Relaxed structures from a DFT study of atomic H adsorbed on Ge(100)-(2×1), with one OH and one H on each dimer, and every OH on the same side of the row

They can include metastable forms and reference structures, such as a clean host or a free molecule. Learned potentials proposed many of the starting structures, and made any amorphous part.

A slab (Ge56H25O4, net moment 1 μB), relaxed in r2SCAN+rVV10 with the first 32 atoms held:
85
Lattice="11.3135 0 0 0 11.3135 0 0 0 28" pbc="T T F"
H 3.679 0.85 5.012
H 9.329 0.845 5
H 4.81 1.982 5.005
H 10.466 1.981 5.005
H 0.845 3.673 5
H 6.507 3.678 5.011
H 1.98 4.81 5.005
H 7.639 4.811 5.005
H 3.673 6.502 5
H 9.335 6.507 5.012
H 4.809 7.638 5.005
H 10.467 7.639 5.005
H 0.85 9.335 5.012
H 6.502 9.33 5
H 1.982 10.467 5.005
H 7.637 10.466 5.005
Ge 2.828 0 5.94
Ge 8.485 0 5.94
Ge 0 2.828 5.94
Ge 5.657 2.828 5.94
Ge 2.828 5.657 5.94
Ge 8.485 5.657 5.94
Ge 0 8.485 5.94
Ge 5.657 8.485 5.94
Ge 1.414 1.414 7.354
Ge 7.071 1.414 7.354
Ge 4.243 4.243 7.354
Ge 9.899 4.243 7.354
Ge 1.414 7.071 7.354
Ge 7.071 7.071 7.354
Ge 4.243 9.899 7.354
Ge 9.899 9.899 7.354
Ge 11.292 0.022 8.758
Ge 2.825 2.843 8.763
Ge 8.507 2.809 8.76
Ge 0.004 5.642 8.76
Ge 5.631 5.684 8.763
Ge 2.853 8.463 8.756
Ge 8.469 8.489 8.764
Ge 5.669 11.307 8.758
Ge 4.266 1.432 10.131
Ge 7.072 4.25 10.089
Ge 9.877 7.045 10.133
Ge 1.423 9.902 10.08
Ge 9.897 1.414 10.247
Ge 1.416 4.244 10.213
Ge 7.062 9.894 10.212
Ge 4.242 7.075 10.259
Ge 0.016 8.476 11.443
Ge 5.711 2.852 11.509
Ge 8.449 5.619 11.529
Ge 2.837 11.308 11.461
Ge 0.019 2.843 11.67
Ge 2.805 5.655 11.685
Ge 5.653 8.515 11.696
Ge 8.462 11.293 11.664
Ge 1.475 1.343 12.983
Ge 7.024 1.447 13.021
Ge 4.291 4.176 12.993
Ge 9.86 4.284 13.016
Ge 7.117 7.036 13.03
Ge 1.345 7.147 13.009
Ge 9.975 9.834 12.953
Ge 4.167 9.976 13.023
Ge 3.35 2.296 14.235
Ge 9.052 7.977 14.225
Ge 0.529 10.776 14.218
Ge 5.137 0.518 14.283
Ge 10.803 6.168 14.265
Ge 2.307 9.005 14.274
Ge 8.533 2.778 14.395
Ge 5.702 5.597 14.434
H 9.494 1.823 15.116
O 4.584 6.823 15.163
H 7.75 3.562 15.457
H 3.843 6.396 15.609
H 5.497 0.155 15.732
H 11.167 5.825 15.72
H 2.604 8.693 15.746
O 0.122 0.006 15.887
O 2.906 2.89 15.874
O 8.769 8.655 15.875
H 2.288 2.289 16.304
H 10.781 10.732 16.286
H 8.268 8.056 16.437

A slab (Ge56H25O4, net moment 1 μB), relaxed in r2SCAN+rVV10 with the first 32 atoms held:
85
Lattice="11.3135 0 0 0 11.3135 0 0 0 28" pbc="T T F"
H 3.679 0.85 5.012
H 9.329 0.845 5
H 4.81 1.982 5.005
H 10.466 1.981 5.005
H 0.845 3.673 5
H 6.507 3.678 5.011
H 1.98 4.81 5.005
H 7.639 4.811 5.005
H 3.673 6.502 5
H 9.335 6.507 5.012
H 4.809 7.638 5.005
H 10.467 7.639 5.005
H 0.85 9.335 5.012
H 6.502 9.33 5
H 1.982 10.467 5.005
H 7.637 10.466 5.005
Ge 2.828 0 5.94
Ge 8.485 0 5.94
Ge 0 2.828 5.94
Ge 5.657 2.828 5.94
Ge 2.828 5.657 5.94
Ge 8.485 5.657 5.94
Ge 0 8.485 5.94
Ge 5.657 8.485 5.94
Ge 1.414 1.414 7.354
Ge 7.071 1.414 7.354
Ge 4.243 4.243 7.354
Ge 9.899 4.243 7.354
Ge 1.414 7.071 7.354
Ge 7.071 7.071 7.354
Ge 4.243 9.899 7.354
Ge 9.899 9.899 7.354
Ge 11.31 0.014 8.763
Ge 8.489 2.814 8.76
Ge 2.803 2.855 8.762
Ge 0.025 5.634 8.757
Ge 5.641 5.66 8.764
Ge 2.841 8.478 8.758
Ge 8.463 8.507 8.758
Ge 5.679 11.294 8.76
Ge 4.244 1.421 10.089
Ge 7.049 4.217 10.134
Ge 9.907 7.073 10.08
Ge 1.438 9.918 10.131
Ge 9.901 1.416 10.212
Ge 4.234 7.066 10.212
Ge 7.069 9.899 10.247
Ge 1.413 4.247 10.258
Ge 8.5 5.649 11.444
Ge 2.883 0.024 11.51
Ge 5.621 2.79 11.528
Ge 0.009 8.479 11.46
Ge 8.504 0.015 11.669
Ge 11.29 2.827 11.685
Ge 2.825 5.686 11.695
Ge 5.634 8.464 11.665
Ge 1.462 1.348 12.993
Ge 7.032 1.455 13.016
Ge 4.29 4.207 13.028
Ge 9.83 4.318 13.009
Ge 7.146 7.006 12.956
Ge 1.339 7.148 13.023
Ge 9.961 9.829 12.981
Ge 4.197 9.932 13.021
Ge 6.222 5.148 14.226
Ge 9.017 7.949 14.218
Ge 0.522 10.78 14.235
Ge 7.975 3.34 14.265
Ge 10.793 6.176 14.273
Ge 2.31 9.003 14.283
Ge 2.874 2.769 14.434
Ge 5.705 11.263 14.395
H 6.667 10.309 15.116
O 1.762 3.997 15.169
H 4.921 0.735 15.456
H 1.02 3.571 15.615
H 8.339 2.996 15.72
H 11.091 5.864 15.745
H 2.669 8.64 15.732
O 0.077 0.059 15.875
O 5.935 5.819 15.877
O 8.614 8.496 15.887
H 7.964 7.909 16.29
H 10.771 10.77 16.303
H 5.423 5.222 16.433

A slab (Ge56H25O4, net moment 1 μB), relaxed in r2SCAN+rVV10 with the first 32 atoms held:
85
Lattice="11.3135 0 0 0 11.3135 0 0 0 28" pbc="T T F"
H 3.679 0.85 5.012
H 9.329 0.845 5
H 4.81 1.982 5.005
H 10.466 1.981 5.005
H 0.845 3.673 5
H 6.507 3.678 5.011
H 1.98 4.81 5.005
H 7.639 4.811 5.005
H 3.673 6.502 5
H 9.335 6.507 5.012
H 4.809 7.638 5.005
H 10.467 7.639 5.005
H 0.85 9.335 5.012
H 6.502 9.33 5
H 1.982 10.467 5.005
H 7.637 10.466 5.005
Ge 2.828 0 5.94
Ge 8.485 0 5.94
Ge 0 2.828 5.94
Ge 5.657 2.828 5.94
Ge 2.828 5.657 5.94
Ge 8.485 5.657 5.94
Ge 0 8.485 5.94
Ge 5.657 8.485 5.94
Ge 1.414 1.414 7.354
Ge 7.071 1.414 7.354
Ge 4.243 4.243 7.354
Ge 9.899 4.243 7.354
Ge 1.414 7.071 7.354
Ge 7.071 7.071 7.354
Ge 4.243 9.899 7.354
Ge 9.899 9.899 7.354
Ge 11.31 0.015 8.762
Ge 8.489 2.815 8.761
Ge 2.803 2.855 8.762
Ge 0.024 5.634 8.757
Ge 5.641 5.661 8.764
Ge 2.842 8.478 8.758
Ge 8.463 8.507 8.758
Ge 5.678 11.293 8.76
Ge 4.243 1.42 10.089
Ge 7.048 4.219 10.135
Ge 9.906 7.073 10.08
Ge 1.439 9.918 10.129
Ge 9.9 1.416 10.212
Ge 4.235 7.066 10.213
Ge 7.068 9.899 10.247
Ge 1.413 4.246 10.258
Ge 8.498 5.651 11.447
Ge 2.88 0.025 11.51
Ge 5.621 2.789 11.527
Ge 0.012 8.479 11.456
Ge 8.503 0.015 11.668
Ge 11.289 2.826 11.685
Ge 2.825 5.686 11.694
Ge 5.635 8.464 11.667
Ge 1.46 1.348 12.996
Ge 7.032 1.455 13.016
Ge 4.289 4.206 13.026
Ge 9.829 4.318 13.009
Ge 7.145 7.008 12.963
Ge 1.34 7.148 13.022
Ge 9.964 9.829 12.974
Ge 4.195 9.933 13.02
Ge 6.218 5.147 14.228
Ge 9.022 7.953 14.215
Ge 0.52 10.778 14.236
Ge 7.973 3.34 14.266
Ge 10.794 6.176 14.272
Ge 2.309 9.004 14.283
Ge 2.88 2.764 14.433
Ge 5.701 11.266 14.395
H 6.657 10.313 15.126
O 1.777 3.988 15.189
H 4.912 0.742 15.449
H 1.039 3.559 15.639
H 8.339 2.996 15.72
H 11.091 5.865 15.744
H 2.669 8.64 15.732
O 0.069 0.047 15.877
O 5.92 5.808 15.881
O 8.641 8.521 15.883
H 8.01 7.929 16.311
H 10.753 10.76 16.294
H 5.379 5.22 16.418

A slab (Ge56H25O4, net moment 1 μB), relaxed in r2SCAN+rVV10 with the first 32 atoms held:
85
Lattice="11.3135 0 0 0 11.3135 0 0 0 28" pbc="T T F"
H 3.679 0.85 5.012
H 9.329 0.845 5
H 4.81 1.982 5.005
H 10.466 1.981 5.005
H 0.845 3.673 5
H 6.507 3.678 5.011
H 1.98 4.81 5.005
H 7.639 4.811 5.005
H 3.673 6.502 5
H 9.335 6.507 5.012
H 4.809 7.638 5.005
H 10.467 7.639 5.005
H 0.85 9.335 5.012
H 6.502 9.33 5
H 1.982 10.467 5.005
H 7.637 10.466 5.005
Ge 2.828 0 5.94
Ge 8.485 0 5.94
Ge 0 2.828 5.94
Ge 5.657 2.828 5.94
Ge 2.828 5.657 5.94
Ge 8.485 5.657 5.94
Ge 0 8.485 5.94
Ge 5.657 8.485 5.94
Ge 1.414 1.414 7.354
Ge 7.071 1.414 7.354
Ge 4.243 4.243 7.354
Ge 9.899 4.243 7.354
Ge 1.414 7.071 7.354
Ge 7.071 7.071 7.354
Ge 4.243 9.899 7.354
Ge 9.899 9.899 7.354
Ge 11.29 0.022 8.759
Ge 8.5 2.813 8.759
Ge 2.808 2.851 8.76
Ge 0.019 5.639 8.763
Ge 5.633 5.68 8.762
Ge 2.851 8.46 8.755
Ge 8.465 8.505 8.762
Ge 5.68 11.292 8.759
Ge 4.248 1.418 10.088
Ge 7.067 4.248 10.098
Ge 9.902 7.079 10.102
Ge 1.413 9.892 10.078
Ge 9.891 1.416 10.243
Ge 1.42 4.249 10.251
Ge 4.236 7.067 10.254
Ge 7.069 9.894 10.252
Ge 2.842 11.294 11.432
Ge 5.662 2.83 11.469
Ge 8.491 5.65 11.47
Ge 0.026 8.474 11.466
Ge 8.48 0.002 11.701
Ge 11.304 2.836 11.689
Ge 2.828 5.66 11.724
Ge 5.652 8.479 11.71
Ge 1.485 1.333 12.947
Ge 6.996 1.482 13.014
Ge 4.325 4.192 13.029
Ge 9.835 4.316 13.018
Ge 7.127 6.99 13.027
Ge 1.35 7.135 13.041
Ge 9.98 9.835 12.985
Ge 4.165 9.968 13.008
Ge 3.355 2.276 14.203
Ge 9.046 7.959 14.227
Ge 0.554 10.793 14.227
Ge 5.136 0.508 14.271
Ge 7.979 3.335 14.274
Ge 6.201 5.112 14.308
Ge 10.803 6.168 14.284
Ge 2.315 9.001 14.28
O 2.704 5.551 15.564
H 5.485 0.153 15.725
H 8.364 2.95 15.712
H 11.129 5.809 15.74
H 2.688 8.671 15.734
H 2.669 4.61 15.821
O 0.199 0.128 15.873
O 2.83 2.788 15.868
H 3.525 5.875 15.943
O 8.719 8.605 15.883
H 2.15 2.193 16.209
H 10.915 10.859 16.356
H 8.374 7.926 16.471

A slab (Ge56H25O4, net moment 1 μB), relaxed in r2SCAN+rVV10 with the first 32 atoms held:
85
Lattice="11.3135 0 0 0 11.3135 0 0 0 28" pbc="T T F"
H 3.679 0.85 5.012
H 9.329 0.845 5
H 4.81 1.982 5.005
H 10.466 1.981 5.005
H 0.845 3.673 5
H 6.507 3.678 5.011
H 1.98 4.81 5.005
H 7.639 4.811 5.005
H 3.673 6.502 5
H 9.335 6.507 5.012
H 4.809 7.638 5.005
H 10.467 7.639 5.005
H 0.85 9.335 5.012
H 6.502 9.33 5
H 1.982 10.467 5.005
H 7.637 10.466 5.005
Ge 2.828 0 5.94
Ge 8.485 0 5.94
Ge 0 2.828 5.94
Ge 5.657 2.828 5.94
Ge 2.828 5.657 5.94
Ge 8.485 5.657 5.94
Ge 0 8.485 5.94
Ge 5.657 8.485 5.94
Ge 1.414 1.414 7.354
Ge 7.071 1.414 7.354
Ge 4.243 4.243 7.354
Ge 9.899 4.243 7.354
Ge 1.414 7.071 7.354
Ge 7.071 7.071 7.354
Ge 4.243 9.899 7.354
Ge 9.899 9.899 7.354
Ge 11.291 0.022 8.759
Ge 2.808 2.85 8.761
Ge 8.5 2.814 8.759
Ge 0.019 5.638 8.763
Ge 5.634 5.679 8.763
Ge 2.852 8.461 8.756
Ge 8.465 8.504 8.762
Ge 5.679 11.291 8.759
Ge 4.248 1.417 10.089
Ge 7.068 4.248 10.099
Ge 9.901 7.076 10.1
Ge 1.414 9.893 10.079
Ge 9.892 1.418 10.243
Ge 1.422 4.248 10.252
Ge 4.236 7.066 10.254
Ge 7.069 9.893 10.251
Ge 2.841 11.297 11.437
Ge 5.662 2.829 11.468
Ge 8.488 5.652 11.473
Ge 0.026 8.473 11.461
Ge 8.479 0.003 11.698
Ge 11.306 2.836 11.691
Ge 2.83 5.658 11.725
Ge 5.652 8.477 11.71
Ge 1.485 1.335 12.955
Ge 6.997 1.482 13.013
Ge 4.332 4.193 13.028
Ge 9.834 4.315 13.019
Ge 7.123 6.99 13.031
Ge 1.347 7.133 13.037
Ge 9.979 9.834 12.977
Ge 4.166 9.967 13.008
Ge 3.362 2.277 14.202
Ge 9.044 7.962 14.223
Ge 0.547 10.789 14.226
Ge 5.139 0.506 14.271
Ge 7.978 3.335 14.275
Ge 6.197 5.113 14.318
Ge 10.8 6.17 14.282
Ge 2.312 9 14.275
O 2.732 5.537 15.501
H 5.487 0.15 15.725
H 8.37 2.943 15.71
H 11.116 5.823 15.743
H 2.679 8.668 15.732
H 2.712 4.606 15.796
O 0.176 0.104 15.876
O 2.849 2.794 15.873
O 8.729 8.613 15.881
H 2.137 2.231 16.2
H 3.218 6.009 16.183
H 10.864 10.843 16.332
H 8.369 7.939 16.466
